Relaxed point defects in Sr5Ga6O14 (P21/c)

Each is one defect in a periodic cell, named by the atoms that it adds and removes. Nearby atoms may have rearranged, and its site needn't be the most stable one. Unless it was free, the lattice is the bulk crystal's, which may come from another functional.

One interstitial P atom (Ga24O56PSr20, charge +1), loosely relaxed in r2SCAN:
101
Lattice="8.1556 -8.1909 -0.0253 -8.1556 -8.1909 0.0253 -7.7473 0 -10.861" pbc="T T T"
Sr -2.79 -6.194 -10.814
Sr -6.634 -5.123 -10.783
Sr -7.714 -0.079 -10.847
Sr -9.392 -3.394 -10.56
Sr -8.877 -11.692 -10.453
Sr -12.171 -10.087 -10.291
O -8.552 -14.247 -9.858
O -8.775 -5.873 -9.833
O -11.009 -12.029 -9.514
O -3.263 -11.714 -9.441
O -3.009 -8.33 -9.396
O -5.001 -14.155 -9.322
O -5.964 -8.803 -9.292
O -4.908 -6.052 -9.288
O -11.194 -8.101 -9.243
O -6.56 -11.64 -9.086
O -0.422 -9.843 -9.111
O -8.683 -9.676 -9.149
O -14.096 -8.733 -9.115
O -6.01 -3.33 -9.042
Ga -4.604 -7.755 -8.578
Ga -12.828 -7.572 -8.429
Ga -7.013 -9.994 -8.303
Ga -1.781 -8.993 -8.172
Ga -6.899 -1.886 -8.244
Ga -5.645 -12.918 -8.079
Ga -9.96 -8.852 -8.101
Ga -0.456 -6.108 -8.068
Ga -8.749 -5.934 -8.025
Ga -5.49 -4.778 -8.036
Ga -2.896 -11.804 -7.685
Ga -2.776 -3.705 -7.73
O -7.061 -5.443 -7.307
O -7.018 -13.796 -7.188
O -0.899 -7.687 -7.193
O -9.082 -7.543 -7.144
O -1.599 -4.968 -7.146
O -10.575 -10.197 -6.958
O -9.798 -4.794 -7.027
O -2.416 -10.173 -6.885
O -4.451 -12.358 -6.809
O -4.5 -7.767 -6.779
O -4.299 -4.244 -6.773
O -4.488 -15.9 -6.67
O -7.114 -9.883 -6.508
O 1.161 -10.031 -6.448
Sr -6.666 -7.369 -5.92
Sr 1.502 -7.467 -5.751
Sr -4.609 -10.094 -5.586
Sr 0.022 -4.052 -5.629
Sr 0.195 -12.252 -5.459
Sr -3.169 -14.29 -5.369
Sr -3.122 -6.203 -5.424
Sr -4.582 -2.028 -5.418
Sr -1.097 -8.937 -5.024
Sr -9.286 -8.793 -5.024
O -6.175 -11.604 -4.368
O -0.698 -6.379 -4.43
O -8.924 -6.294 -4.359
O -3.256 -8.709 -4.099
O -3.276 -0.394 -4.09
O -5.269 -6.168 -3.992
O -3.291 -3.958 -4.044
O -6.749 -8.635 -3.89
O 2.831 -6.23 -3.878
O -3.41 -12.192 -3.84
O 2.015 -11.576 -3.834
O -0.701 -2.581 -3.761
O -0.731 -10.868 -3.617
O 1.371 -8.808 -3.598
Ga -5.117 -12.672 -3.345
Ga -7.086 -10.351 -3.338
Ga -4.849 -4.536 -3.165
Ga 0.939 -10.463 -2.833
Ga -5.88 -7.414 -2.759
Ga -2.082 -3.369 -2.789
Ga -2.149 -11.582 -2.661
Ga -0.795 -14.502 -2.569
Ga 2.223 -7.467 -2.635
Ga -0.788 -6.304 -2.618
Ga -3.138 -8.715 -2.3
Ga 5.042 -8.648 -2.321
O -7.282 -6.704 -1.759
O -1.468 -4.792 -1.78
O -1.465 -12.995 -1.661
O -1.804 -7.581 -1.702
O 0.836 -6.676 -1.706
O 6.387 -7.59 -1.64
O 2.61 -4.029 -1.581
O -2.785 -2.144 -1.561
O -4.651 -7.966 -1.494
O -2.698 -10.322 -1.394
O 3.503 -8.004 -1.423
O -4.697 -4.536 -1.361
P -6.319 -10.735 -1.3
O 0.88 -10.575 -1.017
O 0.425 -2.806 -0.661
Sr 1.444 -13.12 -0.298
Sr -0.103 -8.385 -0.168
Sr -3.336 -6.182 -0.119
Sr 3.256 -10.227 -0.03

One interstitial P atom (Ga24O56PSr20, charge +3), relaxed in r2SCAN:
101
Lattice="8.1556 -8.1909 -0.0253 -8.1556 -8.1909 0.0253 -7.7473 0 -10.861" pbc="T T T"
Sr -9.074 -2.742 -10.834
Sr -15.539 -7.976 -10.671
Sr -9.12 -11.648 -10.556
O -8.723 -14.071 -9.822
O -2.767 -11.926 -9.646
O -3.04 -8.242 -9.633
O -4.963 -5.928 -9.535
O -5.263 -14.474 -9.403
O -5.892 -8.86 -9.325
O -6.194 -11.707 -9.197
O -10.985 -10.941 -9.185
O -9.107 -6.225 -9.177
O -5.681 -1.023 -9.191
O -8.452 -9.846 -9.138
O -0.39 -9.388 -9.101
O -7.282 -3.639 -9.131
O -10.973 -7.949 -9.001
Ga -4.608 -7.675 -8.862
Ga -12.922 -7.802 -8.405
Ga -6.79 -10.169 -8.343
Ga -1.922 -8.774 -8.295
Ga -9.999 -9.539 -8.226
Ga -8.336 -4.772 -8.153
Ga -7.014 -1.968 -8.237
Ga -5.666 -13.13 -8.123
P -10.118 -6.841 -8.07
Ga -0.635 -6.005 -8.033
Ga -2.901 -11.743 -7.846
Ga -5.35 -5.375 -7.792
Ga -2.991 -3.602 -7.555
O -2.961 -9.944 -7.267
O -9.262 -7.882 -7.257
O -7.163 -13.702 -7.191
O -7.058 -5.646 -7.169
O -1.158 -7.57 -7.092
O -4.611 -7.037 -7.113
O -1.816 -4.903 -7.13
O -4.354 -12.526 -6.964
O -4.706 -3.876 -7.029
O -1.291 -12.194 -6.937
O -4.736 -15.926 -6.652
O -10.486 -10.3 -6.601
O -6.871 -10.069 -6.537
O 1.088 -9.975 -6.469
Sr -6.653 -7.666 -5.95
Sr 1.214 -7.377 -5.631
Sr -1.195 -9.72 -5.544
Sr 0.014 -3.969 -5.506
Sr -4.729 -1.854 -5.404
Sr -3.296 -14.349 -5.344
Sr -4.682 -10.44 -5.319
Sr -2.907 -6.436 -5.341
Sr -7.619 -4.499 -5.084
Sr -9.33 -8.885 -4.949
O -8.923 -6.482 -4.383
O -3.083 -8.761 -4.254
O -0.59 -6.115 -4.338
O 4.859 -8.503 -4.135
O -5.397 -6.209 -4.083
O -3.198 -4.272 -4.029
O -3.375 -12.16 -3.95
O 2.173 -11.496 -3.775
O -6.651 -8.858 -3.76
O 2.876 -6.206 -3.825
O -6.243 -11.661 -3.733
O -0.595 -11.041 -3.666
O 1.416 -8.79 -3.597
O -0.733 -2.569 -3.58
Ga -4.827 -4.621 -3.204
Ga -4.93 -12.74 -3.032
Ga -7.213 -10.375 -2.807
Ga 0.978 -10.42 -2.841
Ga -5.856 -7.48 -2.789
Ga -2.106 -3.515 -2.788
Ga -2.076 -11.66 -2.748
Ga -0.783 -14.673 -2.587
Ga 2.285 -7.476 -2.622
Ga -0.665 -6.235 -2.546
Ga -2.945 -8.664 -2.449
Ga 5.043 -8.733 -2.362
O -7.231 -6.699 -1.821
O -1.424 -13.102 -1.748
O -1.778 -7.458 -1.675
O -2.964 -2.272 -1.701
O -2.539 -10.292 -1.551
O -4.561 -8.092 -1.613
O 6.493 -7.804 -1.63
O 0.927 -6.664 -1.627
O -1.246 -4.691 -1.585
O 3.533 -8.101 -1.431
O -4.786 -4.63 -1.396
O -4.638 -12.583 -1.24
O 0.856 -10.573 -1.027
O 0.988 -2.16 -1.012
Sr 1.283 -13.004 -0.428
Sr 4.909 -6.266 -0.288
Sr 1.359 -4.722 -0.318
Sr -4.729 -10.214 -0.214
Sr -3.302 -5.975 -0.186
Sr 0.001 -8.398 -0.135
Sr 3.312 -10.384 -0.037

One interstitial P atom (Ga24O56PSr20, charge +5), relaxed in r2SCAN:
101
Lattice="8.1556 -8.1909 -0.0253 -8.1556 -8.1909 0.0253 -7.7473 0 -10.861" pbc="T T T"
Sr -9.121 -2.884 -10.738
Sr -9.194 -11.417 -10.317
O -8.711 -14.114 -9.948
O -5.196 -14.177 -9.582
O -2.901 -11.902 -9.618
O -3.019 -8.387 -9.583
O -4.954 -6.049 -9.469
O -5.843 -9.013 -9.338
O -8.659 -6.629 -9.34
O -11.364 -10.845 -9.15
O -6.804 -11.648 -9.067
O -0.328 -9.337 -9.098
O -10.746 -7.963 -9.062
O -7.405 -3.718 -9.075
O -8.576 -9.173 -9.013
O -5.613 -0.948 -9.037
Ga -4.587 -7.813 -8.821
P -9.288 -7.857 -8.556
Ga -5.573 -15.523 -8.415
Ga -5.685 -12.867 -8.285
Ga -6.913 -9.993 -8.212
Ga -1.866 -8.798 -8.219
Ga -0.556 -6.004 -8.169
Ga -8.278 -5.111 -8.168
Ga -7.1 -2.035 -8.201
Ga -11.847 -9.238 -8.091
Ga -2.853 -11.746 -7.815
Ga -5.21 -5.524 -7.698
Ga -2.765 -3.52 -7.561
O -6.852 -14.264 -7.515
O -1.181 -4.401 -7.447
O -1.319 -7.367 -7.163
O -9.132 -7.609 -7.086
O -9.689 -4.675 -7.098
O -4.478 -12.352 -7.022
O -2.551 -10.064 -7.035
O -12.673 -7.836 -6.984
O -4.663 -7.275 -7.047
O -6.912 -5.509 -7.026
O -4.198 -4.349 -6.785
O -10.962 -10.069 -6.671
O -6.969 -9.968 -6.425
O 1.111 -10.019 -6.431
Sr -6.733 -7.508 -5.685
Sr 1.591 -7.501 -5.551
Sr -3.077 -14.363 -5.514
Sr -7.773 -12.345 -5.441
Sr -4.585 -10.294 -5.281
Sr -3.051 -6.271 -5.319
Sr 0.152 -12.416 -5.246
Sr -1.092 -9.014 -5.186
Sr -4.73 -2.221 -5.157
Sr -9.404 -9.051 -5.108
O -8.905 -6.459 -4.44
O -0.56 -6.332 -4.418
O 4.784 -8.575 -4.209
O -3.174 -8.616 -4.129
O -3.276 -12.201 -3.98
O -5.236 -6.293 -3.965
O -3.333 -4.128 -3.962
O 2.961 -6.233 -3.939
O -6.118 -11.657 -3.736
O 1.929 -11.717 -3.698
O -0.72 -10.781 -3.65
O -0.665 -2.73 -3.742
O -6.583 -8.899 -3.649
O 1.485 -8.845 -3.552
Ga -4.823 -12.785 -3.081
Ga -4.907 -4.679 -3.081
Ga 0.908 -10.457 -2.805
Ga -7.217 -10.45 -2.843
Ga -2.082 -3.486 -2.803
Ga -0.764 -14.555 -2.658
Ga -2.087 -11.594 -2.698
Ga -5.796 -7.518 -2.693
Ga 2.362 -7.45 -2.662
Ga -0.659 -6.234 -2.595
Ga 5.054 -8.684 -2.433
Ga -2.94 -8.613 -2.329
O -7.229 -6.682 -1.861
O 1.006 -6.555 -1.763
O -1.717 -15.856 -1.72
O -1.31 -12.983 -1.733
O -2.808 -2.18 -1.699
O -1.672 -7.477 -1.642
O -1.252 -4.706 -1.645
O -2.611 -10.28 -1.478
O -4.533 -8.042 -1.451
O 3.548 -8.104 -1.441
O -4.618 -12.651 -1.273
O -4.805 -4.549 -1.29
O 0.836 -10.548 -0.993
O 0.898 -2.239 -1.035
Sr 1.109 -12.964 -0.491
Sr -4.821 -10.249 -0.343
Sr 0.264 -8.323 -0.294
Sr 4.919 -6.279 -0.259
Sr 1.404 -4.764 -0.266
Sr 3.364 -10.406 -0.144
Sr -8.036 -8.103 -0.098
Sr -3.376 -6.022 -0.069

One interstitial P atom (Ga24O56PSr20, charge -2, atomic moments summing to 0.6 μB), loosely relaxed in r2SCAN:
101
Lattice="8.1556 -8.1909 -0.0253 -8.1556 -8.1909 0.0253 -7.7473 0 -10.861" pbc="T T T"
Sr -4.351 -10.328 -10.852
Sr -7.789 -8.279 -10.827
Sr -9.244 -11.424 -10.585
Sr -8.828 -3.287 -10.493
O -8.651 -14.017 -9.907
O -8.513 -5.959 -9.838
O -4.935 -14.241 -9.552
O -11.259 -11.924 -9.556
O -2.801 -11.809 -9.61
P -10.826 -8.513 -9.616
O -2.918 -8.255 -9.456
O -14.226 -8.623 -9.433
O -4.99 -6.061 -9.391
O -5.794 -8.838 -9.314
O -6.427 -3.476 -9.174
O -5.868 -11.689 -9.083
O -0.305 -9.678 -9.08
O -8.269 -10.011 -8.958
Ga -12.764 -7.791 -8.654
Ga -4.517 -7.707 -8.622
Ga -6.565 -10.204 -8.281
Ga -6.587 -1.788 -8.265
Ga -1.701 -8.9 -8.2
Ga -0.601 -5.856 -8.109
Ga -5.561 -4.782 -8.146
Ga -5.408 -13.277 -8.019
Ga -8.573 -6.038 -8.023
Ga -9.522 -9.111 -7.911
O -4.46 -1.755 -7.932
Ga -2.748 -11.808 -7.805
Ga -3.061 -3.335 -7.777
O -7.121 -13.556 -7.266
O -0.986 -7.484 -7.211
O -6.955 -5.557 -7.197
O -1.753 -4.724 -7.234
O -9.691 -4.864 -7.123
O -4.769 -15.141 -7.042
O -2.335 -10.166 -6.966
O -8.791 -7.637 -7.05
O -4.258 -12.351 -6.865
O -4.376 -7.732 -6.824
O -4.435 -4.258 -6.801
O -10.149 -10.286 -6.622
O -6.737 -9.971 -6.48
O 1.139 -9.886 -6.491
Sr -6.494 -7.492 -5.832
Sr 1.404 -7.295 -5.846
Sr -8.16 -11.94 -5.716
Sr -7.93 -3.993 -5.557
Sr -3.155 -14.233 -5.474
Sr -3.09 -6.069 -5.549
Sr -4.503 -10.285 -5.445
Sr -4.646 -2.051 -5.428
Sr -1.101 -8.866 -5.093
Sr -9.239 -8.696 -4.827
O -0.74 -6.339 -4.446
O -8.902 -6.202 -4.394
O -3.23 -8.676 -4.114
O -3.328 -0.38 -4.149
O -3.387 -12.202 -4.003
O 2.83 -6.235 -3.965
O -3.346 -3.982 -3.961
O -6.197 -11.569 -3.869
O 1.954 -11.596 -3.854
O -5.272 -6.229 -3.922
O -0.732 -10.812 -3.729
O 1.386 -8.816 -3.728
O -0.741 -2.575 -3.689
O -6.865 -8.748 -3.64
Ga -4.984 -12.759 -3.164
Ga -4.939 -4.559 -3.145
Ga -7.237 -10.422 -2.856
Ga 0.907 -10.418 -2.861
Ga -2.158 -11.547 -2.812
Ga 2.23 -7.495 -2.734
Ga -5.957 -7.434 -2.673
Ga -2.115 -3.365 -2.743
Ga -0.789 -14.371 -2.612
Ga -0.803 -6.299 -2.635
Ga 5.007 -8.636 -2.364
Ga -3.152 -8.646 -2.303
O -1.85 -15.654 -1.762
O 0.82 -6.761 -1.779
O -1.41 -12.861 -1.734
O -1.848 -7.499 -1.68
O -7.319 -6.587 -1.745
O -1.33 -4.723 -1.738
O -2.818 -10.342 -1.583
O -4.75 -8.123 -1.496
O 3.446 -8.103 -1.49
O -2.675 -2.073 -1.521
O 3.339 -4.581 -1.392
O -4.804 -4.43 -1.349
O 0.841 -2.346 -1.076
O 0.82 -10.473 -1.047
Sr 1.309 -4.997 -0.296
Sr 1.276 -13 -0.192
Sr 8.016 -8.136 -0.061
Sr 4.839 -6.047 -0.068
Sr -3.292 -5.858 -0.104
Sr -5.006 -10.383 0.008

One interstitial P atom (Ga24O56PSr20, atomic moments summing to 0.6 μB), relaxed in r2SCAN:
101
Lattice="8.1556 -8.1909 -0.0253 -8.1556 -8.1909 0.0253 -7.7473 0 -10.861" pbc="T T T"
Sr -4.389 -10.307 -10.843
Sr -12.546 -10.175 -10.798
Sr -7.626 -16.239 -10.742
Sr -9.061 -3.072 -10.747
Sr -9.104 -11.548 -10.432
O -8.685 -14.075 -9.818
O -7.281 -6.516 -9.784
P -8.701 -5.833 -9.784
O -2.904 -11.889 -9.541
O -11.203 -11.701 -9.494
O -3.1 -8.323 -9.473
O -5.195 -14.264 -9.41
O -11.284 -8.21 -9.357
O -5.861 -8.959 -9.281
O -4.779 -5.959 -9.215
O -5.912 -0.731 -9.171
O -6.614 -11.66 -9.136
O -8.646 -9.57 -9.116
O -0.46 -9.602 -9.117
O -6.541 -3.507 -9.077
Ga -4.674 -7.719 -8.597
Ga -12.864 -7.68 -8.501
Ga -7.007 -10.023 -8.284
Ga -5.744 -12.984 -8.155
Ga -1.902 -8.882 -8.206
Ga -7.014 -1.912 -8.228
Ga -10.05 -8.851 -8.141
Ga -5.717 -4.841 -8.059
Ga -0.614 -5.94 -8.028
Ga -2.883 -11.796 -7.729
Ga -2.946 -3.567 -7.72
Ga -8.868 -5.898 -7.599
O -7.115 -13.763 -7.186
O -1.147 -7.52 -7.184
O -1.646 -4.721 -7.09
O -4.522 -12.317 -6.966
O -2.519 -10.118 -6.968
O -9.335 -7.57 -6.979
O -7.099 -5.532 -7.013
O -10.669 -10.106 -6.901
O -4.51 -4.116 -6.854
O -4.559 -7.775 -6.785
O -4.6 -15.866 -6.731
O -1.736 -12.863 -6.731
O -7.086 -9.984 -6.468
O 1.041 -9.971 -6.442
Sr -6.652 -7.492 -5.763
Sr 1.433 -7.421 -5.768
Sr -3.155 -6.166 -5.522
Sr -3.186 -14.389 -5.364
Sr -7.98 -12.244 -5.441
Sr -4.646 -10.212 -5.446
Sr -4.659 -1.962 -5.435
Sr 0.193 -12.255 -5.318
Sr -1.163 -8.939 -5.117
Sr -9.291 -8.916 -5.003
O -0.732 -6.363 -4.459
O -8.865 -6.398 -4.35
O -3.273 -8.664 -4.109
O -3.355 -3.997 -4.072
O -3.277 -0.387 -4.091
O -3.3 -12.146 -3.977
O 2.873 -6.184 -3.97
O 2.018 -11.56 -3.852
O -5.282 -6.235 -3.948
O -6.17 -11.596 -3.775
O -6.711 -8.822 -3.672
O 1.442 -8.775 -3.664
O -0.701 -2.604 -3.658
O -0.709 -10.745 -3.604
Ga -4.906 -4.569 -3.18
Ga -4.87 -12.728 -3.138
Ga 0.982 -10.393 -2.867
Ga -7.208 -10.4 -2.803
Ga -2.163 -3.383 -2.837
Ga -2.108 -11.579 -2.696
Ga -5.872 -7.486 -2.701
Ga 2.284 -7.414 -2.713
Ga -0.76 -14.533 -2.57
Ga -0.78 -6.259 -2.64
Ga -3.059 -8.675 -2.32
Ga 5.038 -8.628 -2.32
O 0.883 -6.594 -1.832
O -1.369 -4.693 -1.824
O -1.251 -12.923 -1.722
O -1.795 -7.504 -1.685
O -7.246 -6.694 -1.742
O 6.391 -7.577 -1.618
O -2.821 -2.142 -1.602
O -2.654 -10.296 -1.453
O -4.647 -8.091 -1.467
O 3.475 -8.039 -1.454
O -4.577 -12.733 -1.357
O -4.805 -4.525 -1.377
O 0.986 -10.556 -1.065
O 0.927 -2.243 -1.014
Sr 1.224 -12.954 -0.405
Sr 1.504 -4.794 -0.351
Sr 0.094 -8.436 -0.274
Sr -3.549 -6.141 -0.152
Sr 4.87 -6.148 -0.024

One interstitial P atom (Ga24O56PSr20, charge +2, atomic moments summing to 0.7 μB), loosely relaxed in r2SCAN:
101
Lattice="8.1556 -8.1909 -0.0253 -8.1556 -8.1909 0.0253 -7.7473 0 -10.861" pbc="T T T"
Sr -4.473 -10.201 -10.859
Sr 0.425 -8.173 -10.831
Sr -2.799 -6.203 -10.807
Sr -6.654 -5.185 -10.766
Sr -9.34 -3.373 -10.55
Sr -8.891 -11.7 -10.428
Sr -12.22 -10.073 -10.331
O -8.574 -14.215 -9.843
O -8.785 -5.868 -9.83
O -11.049 -11.976 -9.521
O -3.214 -11.736 -9.469
O -3.024 -8.326 -9.388
O -5.016 -14.162 -9.312
O -5.983 -8.794 -9.277
O -11.211 -8.145 -9.261
O -4.91 -6.046 -9.288
O -6.546 -11.626 -9.062
O -0.419 -9.811 -9.129
O -8.679 -9.685 -9.129
O -14.085 -8.757 -9.134
O -6.075 -3.359 -9.068
Ga -4.622 -7.748 -8.569
Ga -12.832 -7.585 -8.433
Ga -7.019 -9.988 -8.269
Ga -1.787 -8.987 -8.176
Ga -6.909 -1.889 -8.249
Ga -5.655 -12.922 -8.063
Ga -9.973 -8.868 -8.104
Ga -0.471 -6.106 -8.057
Ga -8.749 -5.937 -8.022
Ga -5.507 -4.776 -8.036
Ga -2.889 -11.806 -7.702
Ga -2.801 -3.691 -7.733
O -7.064 -5.461 -7.302
O -7.033 -13.793 -7.176
O -0.896 -7.69 -7.191
O -1.635 -4.974 -7.162
O -9.12 -7.539 -7.149
O -9.791 -4.787 -7.031
O -10.582 -10.199 -6.943
O -2.413 -10.175 -6.897
O -4.438 -12.359 -6.814
O -4.52 -7.772 -6.77
O -4.322 -4.228 -6.776
O -4.48 -15.909 -6.678
O 1.161 -10.032 -6.457
O -7.121 -9.872 -6.465
Sr -6.685 -7.362 -5.891
Sr 1.511 -7.481 -5.762
Sr -4.579 -10.08 -5.613
Sr -0.033 -4.106 -5.618
Sr 0.193 -12.243 -5.467
Sr -3.151 -14.288 -5.409
Sr -3.143 -6.217 -5.426
Sr -4.597 -2.04 -5.407
Sr -9.35 -8.784 -5.051
Sr -1.096 -8.934 -5.021
O -6.17 -11.622 -4.382
O -0.703 -6.375 -4.424
O -8.923 -6.3 -4.362
O -3.258 -8.703 -4.091
O -3.305 -0.404 -4.075
O -5.25 -6.193 -3.963
O -3.269 -3.987 -4.027
O 2.836 -6.252 -3.884
O -3.392 -12.183 -3.843
O 2.023 -11.602 -3.828
O -6.762 -8.608 -3.842
O -0.716 -2.562 -3.784
O -0.721 -10.86 -3.617
O 1.386 -8.828 -3.614
Ga -7.12 -10.327 -3.507
Ga -5.079 -12.708 -3.412
Ga -4.838 -4.552 -3.156
Ga 0.952 -10.475 -2.836
Ga -2.079 -3.372 -2.776
Ga -2.13 -11.57 -2.656
Ga -5.876 -7.4 -2.71
Ga -0.791 -14.488 -2.571
Ga 2.241 -7.504 -2.639
Ga -0.766 -6.296 -2.611
Ga -3.142 -8.7 -2.295
Ga 5.057 -8.648 -2.313
O -1.291 -4.715 -1.774
O -1.465 -12.984 -1.657
O -1.849 -7.517 -1.69
O -7.278 -6.667 -1.74
O 0.85 -6.717 -1.704
O 6.395 -7.578 -1.638
O 2.59 -4.054 -1.604
P -6.31 -10.834 -1.475
O -2.743 -2.139 -1.544
O -2.7 -10.311 -1.393
O -4.701 -8.069 -1.447
O 3.518 -8.008 -1.412
O -4.654 -4.561 -1.357
O 0.899 -10.58 -1.018
O 0.595 -2.68 -0.625
Sr 1.466 -13.065 -0.301
Sr -0.135 -8.427 -0.181
Sr -3.344 -6.174 -0.059

One interstitial P atom (Ga24O56PSr20, charge +4, atomic moments summing to 0.7 μB), loosely relaxed in r2SCAN:
101
Lattice="8.1556 -8.1909 -0.0253 -8.1556 -8.1909 0.0253 -7.7473 0 -10.861" pbc="T T T"
Sr -9.113 -2.94 -10.749
Sr -9.161 -11.421 -10.299
O -8.733 -14.043 -9.907
O -2.892 -11.889 -9.611
O -2.981 -8.362 -9.572
O -5.175 -14.135 -9.503
O -4.942 -6.038 -9.466
O -5.818 -8.977 -9.331
O -8.662 -6.655 -9.348
O -11.284 -10.877 -9.199
O -6.732 -11.611 -9.079
O -0.338 -9.449 -9.113
O -10.739 -7.996 -9.082
O -7.4 -3.791 -9.099
O -5.517 -1.221 -9.066
O -8.554 -9.186 -9.009
Ga -4.549 -7.794 -8.808
P -9.293 -7.883 -8.565
Ga -5.833 -15.594 -8.512
Ga -5.655 -12.853 -8.214
Ga -6.877 -9.983 -8.21
Ga -1.806 -8.788 -8.219
Ga -8.282 -5.144 -8.176
Ga -7.056 -2.095 -8.224
Ga -11.925 -9.226 -8.135
Ga -0.498 -5.939 -8.119
Ga -2.826 -11.71 -7.81
Ga -5.224 -5.512 -7.699
Ga -2.794 -3.493 -7.582
O -1.236 -4.385 -7.377
O -6.905 -13.953 -7.291
O -1.254 -7.362 -7.163
O -12.779 -7.805 -7.095
O -9.143 -7.617 -7.095
O -9.688 -4.684 -7.11
O -4.426 -12.284 -6.985
O -2.522 -10.033 -7.025
O -4.652 -7.256 -7.038
O -6.922 -5.53 -7.018
O -4.229 -4.322 -6.791
O -11.027 -10.032 -6.702
O 1.074 -10.103 -6.44
O -6.951 -9.941 -6.422
Sr -6.73 -7.507 -5.665
Sr -3.109 -14.365 -5.58
Sr 1.583 -7.488 -5.627
Sr -7.772 -12.344 -5.441
Sr 0.135 -12.401 -5.265
Sr -4.571 -10.286 -5.277
Sr -3.037 -6.246 -5.337
Sr -1.073 -8.998 -5.173
Sr -4.766 -2.221 -5.184
Sr -9.438 -9.065 -5.14
O -8.909 -6.471 -4.445
O -0.587 -6.342 -4.413
O 4.764 -8.584 -4.217
O -3.16 -8.607 -4.12
O -3.265 -12.209 -3.984
O 2.953 -6.234 -3.969
O -3.337 -4.112 -3.964
O -5.224 -6.297 -3.942
O 1.925 -11.73 -3.704
O -6.111 -11.649 -3.732
O -0.671 -2.699 -3.734
O -0.717 -10.78 -3.648
O -6.561 -8.897 -3.637
O 1.479 -8.852 -3.591
Ga -4.819 -12.794 -3.101
Ga -4.903 -4.675 -3.073
Ga 0.917 -10.461 -2.811
Ga -7.214 -10.444 -2.841
Ga -2.083 -3.473 -2.807
Ga -0.761 -14.557 -2.661
Ga -2.079 -11.6 -2.697
Ga -5.796 -7.516 -2.666
Ga 2.354 -7.458 -2.7
Ga -0.671 -6.246 -2.594
Ga 5.039 -8.679 -2.439
Ga -2.937 -8.613 -2.318
O -7.239 -6.699 -1.834
O 1.004 -6.567 -1.78
O -1.745 -15.836 -1.725
O -1.294 -12.984 -1.735
O -1.247 -4.705 -1.669
O -2.808 -2.171 -1.693
O -1.669 -7.483 -1.62
O -2.598 -10.284 -1.483
O 3.528 -8.1 -1.454
O -4.528 -8.047 -1.433
O -4.614 -12.674 -1.294
O -4.798 -4.554 -1.281
O 0.864 -10.547 -0.999
O 0.896 -2.252 -1.037
Sr 1.127 -12.983 -0.44
Sr -4.807 -10.283 -0.344
Sr 0.283 -8.325 -0.29
Sr 1.414 -4.776 -0.282
Sr 4.927 -6.255 -0.246
Sr 3.365 -10.406 -0.124
Sr -8.1 -8.127 -0.073
Sr -3.417 -6.037 -0.008

One interstitial F atom (FGa24O56Sr20, charge -1), relaxed in r2SCAN:
101
Lattice="8.1556 -8.1909 -0.0253 -8.1556 -8.1909 0.0253 -7.7473 0 -10.861" pbc="T T T"
Sr -4.422 -10.224 -10.712
Sr -9.03 -11.586 -10.478
Sr -9.025 -3.348 -10.536
O -8.675 -14.13 -9.852
O -8.632 -5.926 -9.879
O -2.976 -11.924 -9.609
O -11.173 -11.795 -9.527
O -5.095 -14.257 -9.404
O -11.236 -8.263 -9.405
O -3.106 -8.271 -9.413
O -4.993 -5.998 -9.357
O -6.13 -8.639 -9.326
O -5.93 -0.688 -9.259
O -0.479 -9.643 -9.152
O -6.591 -11.698 -9.143
O -8.631 -9.711 -9.089
O -6.499 -3.463 -9.121
Ga -12.824 -7.708 -8.559
Ga -4.712 -7.713 -8.589
Ga -6.883 -10.024 -8.301
Ga -6.997 -1.86 -8.279
Ga -10.014 -8.911 -8.176
Ga -1.896 -8.926 -8.18
Ga -5.686 -12.998 -8.145
F -4.64 -10.272 -8.083
Ga -8.722 -5.977 -8.062
Ga -0.575 -5.99 -8.062
Ga -5.663 -4.796 -8.11
Ga -2.945 -11.789 -7.794
Ga -2.881 -3.593 -7.751
O -7.083 -13.791 -7.21
O -9.223 -7.554 -7.175
O -1.095 -7.562 -7.19
O -7.085 -5.556 -7.201
O -9.794 -4.79 -7.131
O -1.614 -4.769 -7.11
O -4.419 -12.569 -6.879
O -2.295 -10.23 -6.902
O -10.647 -10.136 -6.913
O -4.452 -4.153 -6.886
O -4.543 -15.953 -6.781
O -4.546 -7.661 -6.787
O -7.078 -9.965 -6.477
O 1.107 -9.97 -6.49
Sr -6.665 -7.437 -5.794
Sr 1.514 -7.431 -5.785
Sr -4.609 -10.22 -5.563
Sr -3.136 -14.354 -5.516
Sr -7.956 -12.225 -5.498
Sr 0.091 -12.223 -5.528
Sr -3.133 -6.155 -5.502
Sr -4.641 -2.018 -5.418
Sr -9.27 -8.909 -5.07
Sr -1.105 -8.91 -5.09
O -0.698 -6.367 -4.454
O -8.882 -6.351 -4.418
O -3.253 -8.699 -4.145
O -3.239 -0.492 -4.093
O -3.298 -12.209 -3.984
O -5.253 -6.272 -3.955
O -3.324 -4.005 -4.002
O 1.963 -11.654 -3.858
O 2.879 -6.241 -3.949
O -6.146 -11.586 -3.834
O -0.698 -10.781 -3.666
O -6.798 -8.797 -3.677
O 1.496 -8.844 -3.702
O -0.711 -2.625 -3.701
Ga -4.892 -12.758 -3.155
Ga -4.902 -4.603 -3.17
Ga 0.971 -10.437 -2.856
Ga -7.215 -10.423 -2.841
Ga -2.117 -3.383 -2.759
Ga -2.102 -11.567 -2.743
Ga -5.903 -7.488 -2.704
Ga 2.285 -7.488 -2.693
Ga -0.779 -14.492 -2.631
Ga -0.777 -6.291 -2.643
Ga -3.123 -8.684 -2.344
Ga 5.066 -8.689 -2.318
O -7.282 -6.674 -1.774
O 0.849 -6.736 -1.789
O -1.266 -4.713 -1.771
O -1.802 -15.715 -1.661
O -1.289 -12.916 -1.749
O -1.889 -7.465 -1.719
O -2.674 -10.306 -1.491
O -4.705 -8.157 -1.481
O 3.508 -8.086 -1.456
O -2.708 -2.15 -1.49
O -4.733 -4.599 -1.374
O 3.403 -4.56 -1.374
O 0.898 -2.31 -1.05
O 0.918 -10.501 -1.041
Sr 1.324 -13.009 -0.386
Sr 1.31 -4.903 -0.322
Sr -0.157 -8.244 -0.075
Sr 4.822 -6.123 -0.054
Sr -4.836 -10.281 0.012
Sr -8.143 -8.176 -0.001
Sr -3.337 -6.083 -0.017
